Relaxed surfaces of CaTiO3 (Pnma)

Miller indices refer to the conventional cell with roughly a = 5.4 Å, b = 7.6 Å, c = 5.4 Å. A slab's termination, or an adsorbate's site, needn't be the most stable one. Unless it was free, the lattice is the bulk crystal's, which may come from another functional.

A (001) slab with CO added as an adsorbate (1 C, 8 Ca, 25 O and 8 Ti atoms), relaxed in r2SCAN with the first 27 atoms held:
42
Lattice="5.4512 0 0 0 7.6238 0 0 0 25.3083" pbc="T T F"
O 4.446 0.058 6.454
O 4.446 3.754 6.454
O 2.485 5.718 6.947
Ca 0.121 5.718 7.126
Ca 0.151 1.906 7.358
O 2.519 1.906 7.395
Ti 2.966 3.86 7.394
Ti 2.966 7.575 7.394
O 1.033 3.991 8.429
O 1.033 7.445 8.429
O 3.725 4.048 9.024
O 3.725 7.387 9.024
O 5.242 1.906 9.666
Ti 0.083 0.011 10
Ti 0.083 3.801 10
Ca 2.927 1.906 10.109
Ca 2.528 5.718 10.11
O 0.053 5.718 10.396
O 1.538 0.287 11.137
O 1.538 3.525 11.137
O 4.264 0.287 11.671
O 4.264 3.525 11.671
O 2.778 5.718 12.413
Ca 0.202 1.906 12.699
Ca 5.253 5.718 12.698
Ti 2.809 0.011 12.808
Ti 2.809 3.801 12.808
O 2.517 1.904 13.142
O 1.013 4.063 13.774
O 1.004 7.377 13.81
O 3.761 3.987 14.373
O 3.755 7.446 14.385
O 5.271 1.922 15.347
Ca 2.881 1.894 15.437
Ti 0.252 3.853 15.398
Ti 0.217 7.576 15.443
Ca 2.831 5.712 15.642
O 5.217 5.691 15.842
O 1.705 0.057 16.393
O 1.73 3.74 16.353
C 4.713 0.174 17.75
O 4.707 0.163 18.875

A (001) slab with CO added as an adsorbate (1 C, 8 Ca, 25 O and 8 Ti atoms), relaxed in r2SCAN with the first 27 atoms held:
42
Lattice="5.4512 0 0 0 7.6238 0 0 0 25.3083" pbc="T T F"
O 4.446 0.058 6.454
O 4.446 3.754 6.454
O 2.485 5.718 6.947
Ca 0.121 5.718 7.126
Ca 0.151 1.906 7.358
O 2.519 1.906 7.395
Ti 2.966 3.86 7.394
Ti 2.966 7.575 7.394
O 1.033 3.991 8.429
O 1.033 7.445 8.429
O 3.725 4.048 9.024
O 3.725 7.387 9.024
O 5.242 1.906 9.666
Ti 0.083 0.011 10
Ti 0.083 3.801 10
Ca 2.927 1.906 10.109
Ca 2.528 5.718 10.11
O 0.053 5.718 10.396
O 1.538 0.287 11.137
O 1.538 3.525 11.137
O 4.264 0.287 11.671
O 4.264 3.525 11.671
O 2.778 5.718 12.413
Ca 0.202 1.906 12.699
Ca 5.253 5.718 12.698
Ti 2.809 0.011 12.808
Ti 2.809 3.801 12.808
O 2.522 1.906 13.14
O 0.995 4.04 13.779
O 0.995 7.396 13.779
O 3.75 3.999 14.385
O 3.751 7.437 14.385
Ca 2.871 1.907 15.443
O 5.231 1.906 15.399
Ti 0.232 3.858 15.405
Ti 0.232 7.579 15.405
Ca 2.852 5.718 15.727
O 5.231 5.718 15.858
O 1.704 0.082 16.361
O 1.704 3.731 16.361
C 2.46 5.745 18.453
O 1.91 5.768 19.434

A (001) slab with H2O added as an adsorbate (8 Ca, 2 H, 25 O and 8 Ti atoms), relaxed in r2SCAN with the first 27 atoms held:
43
Lattice="5.4512 0 0 0 7.6238 0 0 0 25.3083" pbc="T T F"
O 4.446 0.058 6.454
O 4.446 3.754 6.454
O 2.485 5.718 6.947
Ca 0.121 5.718 7.126
Ca 0.151 1.906 7.358
O 2.519 1.906 7.395
Ti 2.966 3.86 7.394
Ti 2.966 7.575 7.394
O 1.033 3.991 8.429
O 1.033 7.445 8.429
O 3.725 4.048 9.024
O 3.725 7.387 9.024
O 5.242 1.906 9.666
Ti 0.083 0.011 10
Ti 0.083 3.801 10
Ca 2.927 1.906 10.109
Ca 2.528 5.718 10.11
O 0.053 5.718 10.396
O 1.538 0.287 11.137
O 1.538 3.525 11.137
O 4.264 0.287 11.671
O 4.264 3.525 11.671
O 2.778 5.718 12.413
Ca 0.202 1.906 12.699
Ca 5.253 5.718 12.698
Ti 2.809 0.011 12.808
Ti 2.809 3.801 12.808
O 2.547 1.929 13.152
O 1.022 7.383 13.719
O 1.016 4.065 13.88
O 3.787 4.037 14.378
O 3.755 7.431 14.375
O 5.321 1.878 15.196
Ti 0.289 7.618 15.344
Ti 0.042 3.894 15.438
Ca 2.944 1.92 15.473
Ca 2.876 5.727 15.731
O 5.278 5.784 15.77
O 1.756 0.093 16.332
O 1.537 3.739 16.583
O 4.04 3.592 16.973
H 2.332 3.66 17.15
H 4.543 3.498 17.786

A (001) slab (8 Ca, 24 O and 8 Ti atoms), relaxed in HSE06+D4 with the first 27 atoms held:
40
Lattice="5.4512 0 0 0 7.6238 0 0 0 25.3083" pbc="T T F"
O 4.446 0.058 6.454
O 4.446 3.754 6.454
O 2.485 5.718 6.947
Ca 0.121 5.718 7.126
Ca 0.151 1.906 7.358
O 2.519 1.906 7.395
Ti 2.966 3.86 7.394
Ti 2.966 7.575 7.394
O 1.033 3.991 8.429
O 1.033 7.445 8.429
O 3.725 4.048 9.024
O 3.725 7.387 9.024
O 5.242 1.906 9.666
Ti 0.083 0.011 10
Ti 0.083 3.801 10
Ca 2.927 1.906 10.109
Ca 2.528 5.718 10.11
O 0.053 5.718 10.396
O 1.538 0.287 11.137
O 1.538 3.525 11.137
O 4.264 0.287 11.671
O 4.264 3.525 11.671
O 2.778 5.718 12.413
Ca 0.202 1.906 12.699
Ca 5.253 5.718 12.698
Ti 2.809 0.011 12.808
Ti 2.809 3.801 12.808
O 2.521 1.906 13.138
O 1.003 4.045 13.766
O 1.003 7.391 13.766
O 3.753 3.987 14.365
O 3.753 7.449 14.365
Ca 2.88 1.906 15.43
O 5.25 1.906 15.375
Ti 0.245 3.86 15.381
Ti 0.245 7.576 15.381
Ca 2.852 5.718 15.655
O 5.217 5.718 15.804
O 1.705 0.055 16.323
O 1.705 3.757 16.323

A (001) slab with CO added as an adsorbate (1 C, 8 Ca, 25 O and 8 Ti atoms), relaxed in HSE06+D4 with the first 27 atoms held:
42
Lattice="5.4512 0 0 0 7.6238 0 0 0 25.3083" pbc="T T F"
O 4.446 0.058 6.454
O 4.446 3.754 6.454
O 2.485 5.718 6.947
Ca 0.121 5.718 7.126
Ca 0.151 1.906 7.358
O 2.519 1.906 7.395
Ti 2.966 3.86 7.394
Ti 2.966 7.575 7.394
O 1.033 3.991 8.429
O 1.033 7.445 8.429
O 3.725 4.048 9.024
O 3.725 7.387 9.024
O 5.242 1.906 9.666
Ti 0.083 0.011 10
Ti 0.083 3.801 10
Ca 2.927 1.906 10.109
Ca 2.528 5.718 10.11
O 0.053 5.718 10.396
O 1.538 0.287 11.137
O 1.538 3.525 11.137
O 4.264 0.287 11.671
O 4.264 3.525 11.671
O 2.778 5.718 12.413
Ca 0.202 1.906 12.699
Ca 5.253 5.718 12.698
Ti 2.809 0.011 12.808
Ti 2.809 3.801 12.808
O 2.521 1.904 13.135
O 1.018 4.057 13.759
O 1.008 7.383 13.789
O 3.758 3.981 14.359
O 3.755 7.452 14.369
O 5.271 1.921 15.326
Ca 2.88 1.897 15.42
Ti 0.252 3.853 15.367
Ti 0.223 7.577 15.405
Ca 2.834 5.712 15.613
O 5.222 5.693 15.788
O 1.711 3.745 16.322
O 1.69 0.053 16.353
C 4.72 0.175 17.807
O 4.768 0.161 18.926

A (001) slab with CO added as an adsorbate (1 C, 8 Ca, 25 O and 8 Ti atoms), relaxed in HSE06+D4 with the first 27 atoms held:
42
Lattice="5.4512 0 0 0 7.6238 0 0 0 25.3083" pbc="T T F"
O 4.446 0.058 6.454
O 4.446 3.754 6.454
O 2.485 5.718 6.947
Ca 0.121 5.718 7.126
Ca 0.151 1.906 7.358
O 2.519 1.906 7.395
Ti 2.966 3.86 7.394
Ti 2.966 7.575 7.394
O 1.033 3.991 8.429
O 1.033 7.445 8.429
O 3.725 4.048 9.024
O 3.725 7.387 9.024
O 5.242 1.906 9.666
Ti 0.083 0.011 10
Ti 0.083 3.801 10
Ca 2.927 1.906 10.109
Ca 2.528 5.718 10.11
O 0.053 5.718 10.396
O 1.538 0.287 11.137
O 1.538 3.525 11.137
O 4.264 0.287 11.671
O 4.264 3.525 11.671
O 2.778 5.718 12.413
Ca 0.202 1.906 12.699
Ca 5.253 5.718 12.698
Ti 2.809 0.011 12.808
Ti 2.809 3.801 12.808
O 2.524 1.906 13.134
O 1 4.038 13.762
O 1 7.398 13.762
O 3.747 3.992 14.371
O 3.747 7.444 14.371
Ca 2.876 1.906 15.424
O 5.235 1.906 15.363
Ti 0.237 3.856 15.373
Ti 0.237 7.579 15.373
Ca 2.857 5.718 15.686
O 5.235 5.718 15.8
O 1.689 0.079 16.33
O 1.689 3.733 16.329
C 2.481 5.748 18.441
O 1.954 5.778 19.428
